Relaxed structures: amorphous Hf62La28Al10 oxide

A learned potential made each cell by melting and quenching, and DFT then relaxed it at 0 K.

A cell of the glass, with its volume free (Al4Hf22La10O65), relaxed in r2SCAN+rVV10:
101
Lattice="10.9554 0 0 0 10.9554 0 0 0 10.9554" pbc="T T T"
Hf 8.182 2.057 0.163
La 9.868 9.047 0.338
O 10.048 2.765 0.413
O 5.873 6.425 0.457
O 7.959 10.912 0.475
O 0.688 0.078 0.572
Hf 5.412 4.467 0.922
O 3.38 5.018 0.882
Hf 1.898 6.594 0.924
O 1.517 3.092 0.991
O 3.694 9.748 0.955
O 6.883 2.893 1.354
Hf 5.042 8.177 1.394
O 0.551 7.918 1.533
Hf 0.247 1.693 1.779
O 9.535 5.153 1.901
La 4.595 0.763 1.96
O 3.208 7.54 2.069
O 4.518 3.101 2.188
O 9.194 1.232 2.269
O 6.026 9.717 2.284
La 1.913 9.576 2.491
Hf 2.675 3.763 2.573
O 1.219 5.341 2.622
Hf 7.768 10.726 2.627
O 8.976 9.039 2.738
O 2.275 1.55 2.799
O 6.421 4.896 2.806
Al 10.611 4.648 3.157
La 8.187 6.647 3.21
O 5.741 7.363 3.227
Al 6.71 3.093 3.29
O 6.496 1.235 3.415
O 0.043 2.962 3.401
O 3.648 5.403 3.604
O 0.329 0.324 3.838
O 8.375 3.41 3.871
O 3.637 9.519 4.177
O 0.922 8.544 4.44
Al 5.087 8.602 4.354
O 8.595 0.023 4.534
Al 1.509 1.77 4.48
Hf 5.386 5.499 4.526
O 10.309 5.695 4.532
Hf 9.406 1.913 4.581
O 2.284 3.483 4.622
Hf 10.079 9.524 4.613
O 5.551 3.408 4.765
La 1.947 6.305 4.821
O 6.444 9.389 5.094
O 8.952 7.999 5.344
O 7.276 6.088 5.445
O 2.885 1.145 5.538
O 4.951 7.338 5.664
O 0.188 2.134 5.759
Hf 3.802 2.978 6.023
La 6.618 0.538 6.12
O 4.146 5.039 6.222
La 2.071 9.912 6.173
O 8.275 2.057 6.256
Hf 9.786 6.253 6.434
O 10.573 10.172 6.417
Hf 7.032 7.993 6.457
O 0.889 5.462 6.934
O 0.073 7.712 7.053
Hf 0.461 3.452 7.189
O 5.265 2.366 7.336
O 9.563 4.436 7.305
O 2.853 7.897 7.448
O 7.79 9.826 7.413
O 2.459 3.229 7.472
Hf 4.441 6.44 7.632
La 7.403 3.687 7.836
O 8.457 7.149 7.788
Hf 9.72 9.125 8.002
O 5.78 8.008 8.084
O 5.337 10.784 8.264
O 1.724 10.336 8.413
O 6.104 5.598 8.569
Hf 1.359 6.968 8.598
O 3.04 5.683 8.78
O 0.371 2.534 8.935
O 7.272 1.53 9.273
Hf 4.909 1.65 9.252
O 10.001 10.75 9.256
O 10.881 8.173 9.446
Hf 0.804 0.674 9.545
La 3.673 9.56 9.555
Hf 6.967 10.395 9.572
O 2.977 1.297 9.736
Hf 6.997 7.111 9.709
O 8.228 8.823 9.652
La 2.474 3.747 9.911
O 8.215 3.915 10.046
O 4.988 3.434 10.186
O 0.64 5.541 10.256
O 2.443 7.691 10.276
O 5.877 8.764 10.514
O 5.447 0.464 10.76
O 8.647 6.575 10.812
Hf 9.728 4.907 10.903

A cell of the glass, with its volume free (Al3Hf23La11O67), relaxed in r2SCAN+rVV10:
104
Lattice="11.2131 0 0 0 11.2131 0 0 0 11.2131" pbc="T T T"
O 5.482 1.307 0.021
O 0.16 5.461 0.006
O 1.057 2.868 0.093
Hf 6.07 10.4 0.074
O 7.905 0.194 0.204
O 7.892 8.82 0.268
O 5.128 8.497 0.501
O 0.413 10.252 0.545
Hf 4.636 5.46 0.709
Al 8.679 2.028 0.788
O 3.178 4.243 0.908
Hf 9.476 10.188 0.944
O 2.229 0.832 0.989
O 9.434 3.653 0.96
O 5.896 3.841 1.027
O 10.123 0.974 1.055
Hf 8.67 7.084 1.227
O 10.261 8.263 1.448
Al 10.771 4.652 1.455
O 2.621 8.724 1.578
Hf 2.164 2.711 1.814
Hf 5.681 1.734 1.951
O 5.589 10.912 1.99
Al 4.3 8.344 2.082
Hf 1.774 10.417 2.123
O 7.686 2.082 2.313
O 9.777 5.812 2.411
O 4.194 6.585 2.367
O 7.141 6.933 2.486
O 0.851 4.205 2.582
O 3.951 2.37 2.715
O 8.452 10.068 2.725
La 7.547 4.508 3.164
O 1.383 1.775 3.484
O 5.175 8.816 3.539
O 0.438 9.949 3.533
O 3.112 10.615 3.608
Hf 7.305 8.641 3.759
La 0.062 7.61 3.899
O 5.347 4.452 3.963
O 5.821 1.383 4.121
Hf 3.833 5.871 4.236
La 8.39 0.868 4.306
O 9.116 8.009 4.41
O 10.092 2.864 4.481
Hf 0.814 3.459 4.537
Hf 4.882 10.743 4.496
O 2.814 4.166 4.638
O 2.399 7.268 4.741
Hf 4.367 2.761 4.787
O 6.923 10.33 4.853
O 8.224 5.569 5.177
La 1.451 0.157 5.251
O 7.658 3.011 5.27
O 0.02 5.028 5.602
O 3.755 0.979 5.683
O 6.954 8.03 5.727
Hf 9.324 4.088 5.942
O 4.619 6.562 5.866
O 1.224 2.393 6.241
Hf 8.758 7.251 6.339
O 10.865 7.621 6.289
O 4.813 9.757 6.362
O 5.141 3.305 6.56
Hf 3.255 7.986 6.57
O 2.048 9.589 6.654
O 7.454 0.469 6.803
O 10.728 0.311 6.945
Hf 6.804 9.674 6.937
Hf 6.865 2.475 7.081
O 9.426 5.525 7.441
O 8.844 9.122 7.417
O 9.217 2.704 7.47
Hf 0.251 6.043 7.463
O 2.151 6.612 7.63
Hf 0.051 2.012 7.844
La 5.689 5.766 7.768
La 0.13 9.465 8.002
O 7.472 7.137 8.101
O 4.5 7.833 8.274
La 3.795 0.737 8.374
O 0.38 4.141 8.401
O 7.016 3.934 8.466
O 6.053 1.475 8.675
O 1.406 0.885 8.98
O 10.667 7.333 8.998
La 8.438 0.538 9.065
O 6.955 9.741 9.119
O 3.833 2.763 9.429
Hf 8.456 8.261 9.465
O 1.984 8.968 9.585
O 10.33 1.818 9.691
La 9.341 4.32 9.707
La 2.272 4.417 9.897
O 5.092 5.043 9.999
Hf 3.818 8.436 10.006
O 9.763 9.87 9.956
O 4.466 10.37 9.993
Hf 5.833 3.025 10.106
O 7.85 2.585 10.496
O 8.488 6.425 10.602
O 3.145 6.647 10.839
Hf 0.557 0.966 10.895
La 0.811 7.691 11.11

A cell of the glass, with its volume free (Al4Hf23La10O67), relaxed in r2SCAN+rVV10:
104
Lattice="11.138 0 0 0 11.138 0 0 0 11.138" pbc="T T T"
Hf 4.243 7.237 0.03
O 11.115 1.554 0.084
O 6.404 7.325 0.425
O 10.136 10.35 0.505
Hf 3.249 10.528 0.511
Hf 4.878 4.072 0.817
O 8.424 2.835 0.904
O 3.832 8.728 1.341
Al 0.045 0.372 1.409
O 8.503 5.751 1.356
La 1.329 4.968 1.532
O 0.06 7.457 1.618
Hf 9.367 8.675 1.665
O 1.693 10.99 1.748
O 4.573 6.031 1.789
O 4.796 11.083 1.758
La 6.851 1.136 2.02
Al 8.921 4.147 1.998
O 6.39 4.244 2.133
O 3.408 3.532 2.235
Hf 6.716 6.383 2.258
O 8.22 10.355 2.337
O 10.652 4.012 2.377
O 10.611 0.926 3.004
O 7.993 7.818 3.012
O 10.615 9.415 3.162
Hf 4.388 9.686 3.15
O 2.138 6.194 3.371
Hf 0.882 7.89 3.409
O 5.371 7.861 3.505
O 5.611 2.38 3.646
O 8.374 3.947 3.673
O 2.54 9.021 3.735
Hf 4.13 6.161 3.934
Hf 3.653 2.492 3.973
Al 6.629 3.849 4.006
Hf 9.191 10.852 4.038
O 3.6 0.336 4.092
O 6.128 5.615 4.163
O 8.06 1.279 4.341
La 1.318 11.018 4.318
O 5.98 10.179 4.379
La 10.32 2.954 4.554
O 11.085 6.721 4.713
O 1.699 2.244 4.766
Hf 6.948 8.41 4.867
O 3.786 4.408 4.994
O 8.639 9.478 5.458
O 3.539 7.107 5.581
O 0.28 9.169 5.645
O 10.217 0.649 5.738
O 8.144 6.999 5.707
O 6.547 3.539 5.813
O 3.987 2.131 6.039
La 1.639 5.707 6.082
Hf 9.987 7.619 6.161
La 4.631 10.891 6.233
O 0.588 3.687 6.533
O 9.142 3.44 6.748
O 5.876 8.596 6.655
La 7.935 1.526 6.783
O 1.536 0.264 6.888
Hf 2.036 2.276 6.914
Hf 4.904 3.77 6.935
La 7.686 5.367 7.14
O 10.288 5.883 7.154
Hf 10.733 10.4 7.181
O 5.239 5.68 7.331
Hf 4.25 7.525 7.471
O 3.351 9.437 7.536
O 3.001 3.955 7.787
O 6.209 0.192 7.886
O 10.414 8.511 7.934
O 2.446 6.662 8.098
O 3.618 1.147 8.213
O 8.99 10.855 8.214
Hf 10.482 3.956 8.266
O 6.2 2.883 8.436
O 0.896 2.486 8.709
O 7.54 7.152 8.753
Hf 2.382 10.697 8.767
La 6.83 9.28 9.055
O 0.317 10.767 9.071
O 9.358 2.327 9.157
Hf 5.248 1.167 9.417
O 8.754 4.721 9.372
O 4.851 7.884 9.377
Hf 2.456 5.092 9.47
O 0.417 5.231 9.509
Hf 9.634 0.496 9.992
La 0.358 7.855 10.014
O 4.799 10.542 10.15
Hf 7.642 3.053 10.215
O 2.269 9.325 10.27
O 7.591 0.787 10.361
O 2.598 0.894 10.439
Al 1.388 2.156 10.374
O 4.252 5.244 10.406
Hf 7.929 6.286 10.492
O 6.643 4.709 10.767
O 2.204 3.602 10.9
O 9.163 7.934 10.904
O 2.236 6.604 10.962
O 5.565 2.328 11.109

A cell of the glass, with its volume free (Al3Hf22La9O62), relaxed in r2SCAN+rVV10:
96
Lattice="10.8201 0 0 0 10.8201 0 0 0 10.8201" pbc="T T T"
Hf 3.737 2.37 0.032
O 6.142 6.334 0.189
O 4.352 8.49 0.305
Hf 2.5 7.476 0.421
O 1.609 3.426 0.507
O 0.763 6.533 0.513
Hf 8.108 5.657 0.62
O 8.749 7.652 0.571
Hf 2.093 10.496 0.73
O 9.792 4.524 1.298
O 3.69 0.722 1.387
Hf 5.041 4.983 1.523
La 5.741 10.059 1.468
Hf 0.357 2.223 1.693
O 6.973 4.15 1.764
O 3.444 6.278 1.757
O 4.136 3.254 1.961
O 2.32 8.824 1.971
O 6.579 1.431 2.079
O 9.238 2.007 2.1
O 1.199 0.521 2.461
Hf 8.898 8.196 2.483
O 7.934 9.958 2.517
O 7.982 6.39 2.662
Hf 7.6 2.725 3.123
O 10.674 7.868 3.109
O 5.834 8.344 3.152
O 1.006 3.152 3.299
O 5.288 5.892 3.429
Hf 3.818 7.637 3.362
La 0.24 5.434 3.47
La 3.396 1.58 3.566
Al 6.747 6.946 3.864
O 3.601 9.641 3.95
O 9.1 3.959 4.219
O 2.106 6.927 4.216
La 1.107 9.556 4.187
O 8.149 8.126 4.505
Hf 7.692 10.256 4.501
O 5.576 0.316 4.696
O 9.721 10.42 4.675
O 6.541 3.556 4.765
O 7.826 1.464 4.929
La 10.351 1.91 5.203
O 1.821 1.235 5.294
Al 7.941 4.509 5.378
O 4.41 7.502 5.416
O 4.156 2.657 5.487
O 7.11 6.071 5.513
La 4.783 5.003 5.63
O 0.367 5.223 5.802
Hf 4.56 9.557 5.779
Hf 6.01 1.842 6.092
O 6.627 9.29 6.108
O 2.549 9.325 6.28
La 1.971 6.871 6.522
Hf 8.017 7.78 6.663
Hf 2.612 2.23 6.907
O 2.93 4.445 6.893
O 8.47 4.234 7.038
O 4.33 0.667 7.069
O 9.608 1.076 7.231
O 0.623 2.925 7.212
O 9.648 6.74 7.2
O 5.957 3.497 7.335
Hf 10.383 4.789 7.592
O 6.856 0.823 7.771
O 8.786 9.254 7.761
O 1.564 0.624 7.936
O 0.974 8.296 7.923
Al 8.435 0.097 8.05
O 5.028 5.763 8.135
O 4.406 9.035 8.111
Hf 6.939 4.933 8.323
O 7.1 7.048 8.331
Hf 2.364 9.682 8.3
Hf 10.798 1.539 8.813
Hf 3.321 4.842 8.84
O 1.214 5.294 8.767
Hf 5.238 0.072 8.886
O 3.051 2.762 8.924
O 10.127 3.289 9.438
La 10.04 8.005 9.395
O 3.29 6.838 9.475
Hf 5.325 7.643 9.517
O 9.111 0.518 9.639
O 9.413 5.724 9.651
O 3.361 0.111 9.812
O 6.336 9.531 9.864
O 7.379 4.163 10.027
O 1.51 9.073 10.221
O 5.524 1.564 10.257
O 4.372 4.29 10.495
Hf 0.262 4.767 10.591
O 0.76 1.011 10.761
La 7.792 2.07 10.816
